Relaxed structures: P63/m Ca5P3O12F(11-20) on P21/m Zn3Mo2O9(001)

1 cell of Ca5P3O12F(11-20) on 2 of Zn3Mo2O9(001), with [0001] along [010]; the film is strained by +3.4% and −4.3% in the plane and +0.5% along its normal. The learned potential PET-MAD placed the film on the substrate, for up to three pairs of terminations. DFT then relaxed up to 6 Å on each side of the interface, with the rest of the substrate held and the rest of the film rigid, and the same atoms of each slab alone.

The interface (Ca40F8Mo24O204P24Zn36), relaxed in r2SCAN+rVV10:
336
Lattice="7.0909 0 0 0 15.4428 0 0 0 56" pbc="T T F"
O 5.319 0.203 7.423
O 5.319 7.924 7.423
O 0.253 2.396 7.775
O 3.292 2.394 7.768
O 3.792 5.528 7.774
O 6.844 5.529 7.777
O 0.253 10.117 7.775
O 3.292 10.116 7.768
O 3.792 13.249 7.774
O 6.844 13.25 7.777
Zn 5.316 2.044 7.954
O 1.771 7.71 8.003
Zn 5.316 9.766 7.954
O 1.771 15.431 8.003
Zn 1.771 5.798 8.115
Zn 1.771 13.52 8.115
Mo 5.317 6.35 8.218
Mo 5.317 14.071 8.218
Mo 1.773 1.704 8.41
Mo 1.773 9.425 8.41
O 5.31 2.271 9.846
O 5.31 9.992 9.846
O 1.778 5.024 9.873
O 1.778 12.745 9.873
O 5.315 6.626 9.958
O 5.315 14.347 9.958
O 1.776 1.819 10.169
O 1.776 9.54 10.169
Mo 5.319 2.496 11.575
Mo 1.774 5.426 11.585
Mo 5.319 10.218 11.575
Mo 1.774 13.148 11.585
O 5.325 4.222 11.874
Zn 5.318 6.159 11.853
O 5.325 11.943 11.874
Zn 5.318 13.88 11.853
O 0.344 6.393 11.998
O 3.205 6.393 12
O 0.344 14.114 11.998
O 3.205 14.114 12
Zn 1.773 1.985 12.118
Zn 1.773 9.707 12.118
O 3.878 1.727 12.271
O 6.761 1.722 12.262
O 3.878 9.448 12.271
O 6.761 9.443 12.262
O 1.773 3.917 12.485
O 1.773 11.638 12.485
O 5.318 7.024 13.617
O 5.318 14.746 13.617
Zn 0 0.067 13.664
Zn 3.545 0.067 13.664
O 1.773 0.83 13.71
Zn 0 7.788 13.664
Zn 3.545 7.788 13.664
O 1.773 8.552 13.71
O 5.318 3.938 14.842
O 5.318 11.659 14.842
O 0.341 6.18 15.145
O 3.205 6.18 15.145
O 0.341 13.901 15.145
O 3.205 13.901 15.145
Zn 5.318 5.861 15.185
Zn 5.318 13.582 15.185
O 3.886 1.468 15.31
O 6.751 1.468 15.31
O 3.886 9.19 15.31
O 6.751 9.19 15.31
Zn 1.773 1.767 15.42
Zn 1.773 9.488 15.42
O 1.773 3.695 15.593
O 1.773 11.416 15.593
Mo 5.318 2.427 15.751
Mo 5.318 10.148 15.751
Mo 1.773 5.428 15.887
Mo 1.773 13.15 15.887
O 5.318 5.999 17.121
O 5.318 13.72 17.121
O 1.773 1.165 17.277
O 1.773 8.886 17.277
O 5.318 2.796 17.468
O 5.318 10.517 17.468
O 1.773 5.683 17.625
O 1.773 13.404 17.625
Mo 5.318 6.253 18.859
Mo 5.318 13.975 18.859
Mo 1.773 1.534 18.995
Mo 1.773 9.255 18.995
O 5.318 0.266 19.152
O 5.318 7.987 19.152
Zn 5.318 2.194 19.326
Zn 5.318 9.915 19.326
O 0.34 2.492 19.436
O 3.205 2.492 19.436
O 0.34 10.214 19.436
O 3.205 10.214 19.436
O 3.886 5.502 19.601
O 6.75 5.502 19.601
Zn 1.773 5.821 19.561
O 3.886 13.223 19.601
O 6.75 13.223 19.601
Zn 1.773 13.543 19.561
O 1.773 0.023 19.904
O 1.773 7.744 19.904
O 5.318 3.13 21.036
O 5.318 10.852 21.036
Zn 0 3.894 21.082
Zn 3.545 3.894 21.082
O 1.773 4.658 21.128
Zn 0 11.615 21.082
Zn 3.545 11.615 21.082
O 1.773 12.379 21.128
O 5.318 0.044 22.26
O 5.318 7.765 22.26
Zn 5.318 1.967 22.603
O 0.341 2.286 22.564
O 3.205 2.286 22.564
Zn 5.318 9.688 22.603
O 0.341 10.008 22.564
O 3.205 10.008 22.564
O 3.886 5.296 22.729
O 6.751 5.296 22.729
O 3.886 13.017 22.729
O 6.751 13.017 22.729
Zn 1.773 5.594 22.838
Zn 1.773 13.316 22.838
O 1.773 7.522 23.012
O 1.773 15.243 23.012
Mo 5.318 6.254 23.169
Mo 5.318 13.976 23.169
Mo 1.773 1.534 23.306
Mo 1.773 9.256 23.306
O 5.094 9.811 24.548
O 5.328 2.069 24.582
O 1.857 12.415 24.593
O 1.698 5.005 24.746
O 5.335 14.427 24.844
O 5.317 6.671 24.866
O 1.833 1.808 25.033
O 1.805 9.503 25.046
Mo 5.351 10.184 26.238
Mo 5.375 2.522 26.283
Mo 1.883 12.972 26.259
O 5.209 4.259 26.37
O 5.858 11.861 26.372
Mo 1.741 5.431 26.456
O 0.64 14.181 26.492
Zn 5.631 13.728 26.617
O 3.412 13.755 26.645
O 3.059 6.569 26.742
Zn 5.185 6.153 26.779
Zn 1.941 2.075 26.942
O 0.254 6.262 26.936
O 6.673 9.197 26.858
Zn 1.611 9.681 26.923
O 6.924 2.046 27.031
O 3.987 1.847 27.169
O 3.915 9.903 27.272
O 1.684 11.619 27.43
O 1.988 3.978 27.471
O 5.59 15.044 27.898
Zn 0.171 0.237 28.126
Zn 3.711 15.138 28.22
O 1.967 0.65 28.359
O 5.13 7.122 28.399
Zn 6.933 7.773 28.465
Zn 3.508 8.05 28.468
O 1.675 8.7 28.524
Ca 3.12 11.332 29.418
O 3.914 13.417 29.418
F 0.86 6.604 29.823
Ca 3.05 1.946 29.921
O 4.953 3.031 30.208
O 4.388 0.218 30.325
O 6.196 9 30.347
O 3.683 9.085 30.317
P 4.454 14.161 30.679
Ca 1.328 8.642 30.84
O 1.114 2.691 30.93
P 4.98 9.625 31.036
O 4.896 11.139 30.95
Ca 1.231 4.897 31.075
O 1.621 11.631 31.1
O 5.859 13.801 31.176
P 4.873 3.876 31.448
O 3.592 4.772 31.422
O 6.096 4.808 31.624
Ca 4.884 6.784 31.888
O 3.495 13.873 31.854
O 2.409 0.922 32.043
Ca 1.067 14.206 32.008
O 7.034 0.824 32.249
P 1.133 1.779 32.177
O 2.549 7.315 32.382
O 0.048 7.327 32.535
O 4.914 9.158 32.515
P 1.456 11.321 32.592
O 4.781 3.039 32.767
O 1.175 9.817 32.775
Ca 4.746 0.69 32.909
Ca 4.93 12.401 33
P 1.339 6.897 33.241
O 0.287 12.139 33.192
O 1.339 5.37 33.414
O 2.713 11.612 33.431
O 1.229 2.633 33.465
O 4.835 5.73 33.945
Ca 3.087 4.013 34.234
Ca 6.577 4.041 34.215
Ca 3.105 9.321 34.249
F 5.055 14.321 34.246
F 1.436 14.442 34.218
Ca 6.633 9.168 34.303
O 1.411 7.619 34.585
O 3.595 1.546 35.006
O 6.097 1.552 35.013
O 4.911 10.681 34.954
O 4.845 7.961 35.143
Ca 1.307 0.9 35.318
P 4.853 6.435 35.316
Ca 1.31 12.58 35.468
O 1.308 10.313 35.608
P 4.851 1.998 35.789
O 4.851 3.535 35.806
O 1.308 4.159 35.904
O 3.606 5.997 36.098
O 6.101 5.999 36.1
P 4.854 11.56 36.218
O 3.602 12.45 36.232
O 6.106 12.451 36.232
Ca 4.853 14.492 36.53
Ca 1.308 6.551 36.6
O 0.055 8.593 36.897
O 2.56 8.594 36.896
P 1.307 9.484 36.91
O 0.058 15.048 37.034
O 2.553 15.041 37.028
O 4.852 1.44 37.223
O 1.308 2.063 37.323
P 1.31 3.6 37.339
O 4.854 10.73 37.52
Ca 4.853 8.462 37.661
Ca 4.854 4.697 37.811
P 1.307 14.607 37.813
O 1.306 13.079 37.996
O 0.062 4.069 38.107
O 2.557 4.07 38.108
O 1.307 10.377 38.161
O 4.853 13.442 38.635
Ca 3.076 1.527 38.918
Ca 6.632 1.526 38.913
F 4.854 6.626 38.933
F 1.308 6.694 38.881
Ca 3.085 11.794 38.897
Ca 6.62 11.791 38.901
O 1.309 15.321 39.179
O 4.854 2.946 39.651
O 3.604 9.251 39.704
O 6.099 9.253 39.706
O 4.852 0.241 39.819
Ca 1.307 8.622 40.002
P 4.853 14.156 40.001
Ca 1.31 4.859 40.153
O 1.308 2.591 40.293
P 4.851 9.72 40.474
O 4.851 11.257 40.491
O 1.308 11.88 40.589
O 3.606 13.718 40.783
O 6.101 13.721 40.785
P 4.854 3.839 40.903
O 3.602 4.729 40.917
O 6.106 4.729 40.917
Ca 4.853 6.771 41.215
Ca 1.308 14.272 41.285
O 0.055 0.872 41.582
O 2.56 0.872 41.581
P 1.307 1.762 41.595
O 0.058 7.326 41.719
O 2.553 7.32 41.713
O 4.852 9.161 41.908
O 1.308 9.785 42.008
P 1.31 11.322 42.024
O 4.854 3.009 42.205
Ca 4.853 0.741 42.346
P 1.307 6.886 42.498
Ca 4.854 12.418 42.496
O 1.306 5.358 42.68
O 0.07 11.785 42.812
O 2.572 11.76 42.798
O 1.335 2.635 42.86
O 4.889 5.695 43.238
Ca 6.596 4.012 43.587
Ca 3.038 4.112 43.558
Ca 3.058 9.29 43.592
Ca 6.656 9.261 43.626
F 5.044 14.323 43.586
F 1.376 14.414 43.569
O 1.312 7.605 43.862
O 3.743 1.261 44.424
O 6.193 1.694 44.442
O 4.828 7.948 44.407
O 4.893 10.678 44.393
P 4.83 6.417 44.585
Ca 1.386 0.906 44.759
Ca 1.373 12.616 44.925
O 1.316 10.3 45.103
P 4.874 1.977 45.201
O 4.632 3.492 45.164
O 1.143 4.218 45.22
O 3.533 5.999 45.295
O 6.02 5.993 45.451
O 3.625 12.477 45.575
P 4.827 11.547 45.666
O 6.082 12.461 45.783
Ca 4.7 14.583 45.77
Ca 1.305 6.502 45.898
O 0.012 8.501 46.213
O 2.522 8.512 46.354
P 1.264 9.404 46.383
O 2.479 14.924 46.364
O 0.014 15.08 46.417
O 4.933 1.442 46.639
O 1.568 2.232 46.675
P 1.209 3.724 46.7
Ca 4.806 8.39 46.791
O 4.862 10.678 46.951
Ca 4.644 4.779 47.089
P 1.269 14.6 47.261
O 6.896 3.814 47.382
O 2.233 4.619 47.4
O 1.217 13.074 47.401
O 1.142 10.185 47.677
Ca 6.87 1.505 47.829
Ca 6.749 11.701 47.885
F 4.832 6.705 48.118
O 1.167 15.317 48.598
